Relaxed surfaces of Sc2InSe (P63/mmc)

Miller indices refer to the conventional cell with roughly a = 3.7 Å, c = 15.4 Å. A slab's termination, or an adsorbate's site, needn't be the most stable one. Unless it was free, the lattice is the bulk crystal's, which may come from another functional.

A (20-25) slab (16 In, 32 Sc and 16 Se atoms), relaxed in r2SCAN+rVV10 with the first 25 atoms held:
64
Lattice="3.6717 0 0 1.8358 34.3876 0 0 0 25.9011" pbc="T T F"
In 3.672 25.618 10.815
Sc 1.836 28.055 10.89
Sc 1.836 19.335 11.125
Se 3.672 3.819 11.402
Sc 3.672 22.69 11.679
Sc 3.672 13.971 11.914
In 1.836 16.408 11.99
Se 1.836 12.048 12.107
In 1.836 7.689 12.225
Sc 3.672 10.126 12.3
Sc 3.672 1.407 12.535
Se 3.672 20.278 12.812
Sc 1.836 4.761 13.089
Sc 3.672 30.429 13.324
In 1.836 32.867 13.399
Se 1.836 28.507 13.517
In 1.836 24.147 13.634
Sc 3.672 26.585 13.71
Sc 3.672 17.865 13.945
Se 1.836 2.349 14.222
Sc 1.836 21.22 14.499
Sc 1.836 12.501 14.734
In 3.672 14.938 14.809
Se 3.672 10.578 14.927
In 3.672 6.219 15.044
Se 1.836 31.174 7.528
Sc 1.836 7.734 7.909
Sc 3.672 33.074 7.869
In 1.836 26.837 8.179
Sc 3.672 29.344 8.185
Se 1.836 5.244 8.42
Sc 3.672 20.779 8.446
In 3.672 0.892 8.52
Sc 1.836 23.971 8.754
Se 3.672 13.48 9.054
Sc 1.836 15.388 9.221
In 3.672 17.769 9.298
In 3.672 9.246 9.486
Sc 1.836 11.588 9.54
Sc 1.836 2.906 9.714
Se 1.836 21.736 10.05
Sc 3.672 6.173 10.212
Sc 1.836 31.836 10.325
Se 3.672 29.97 10.724
In 3.672 34.196 10.801
Sc 1.836 8.673 15.296
Sc 3.672 34.366 15.408
Se 1.836 18.774 15.583
Sc 3.672 3.211 15.957
Sc 1.836 28.98 16.085
In 3.672 31.312 16.141
In 3.672 22.857 16.239
Sc 1.836 25.213 16.399
Se 3.672 27.103 16.579
Sc 1.836 16.602 17.094
Sc 3.672 19.828 17.111
Se 3.672 0.869 17.214
In 1.836 5.16 17.326
In 1.836 13.675 17.431
Sc 3.672 11.197 17.463
Sc 1.836 32.775 17.749
Sc 3.672 7.439 17.841
Se 1.836 9.351 18.099
Se 3.672 17.716 18.615
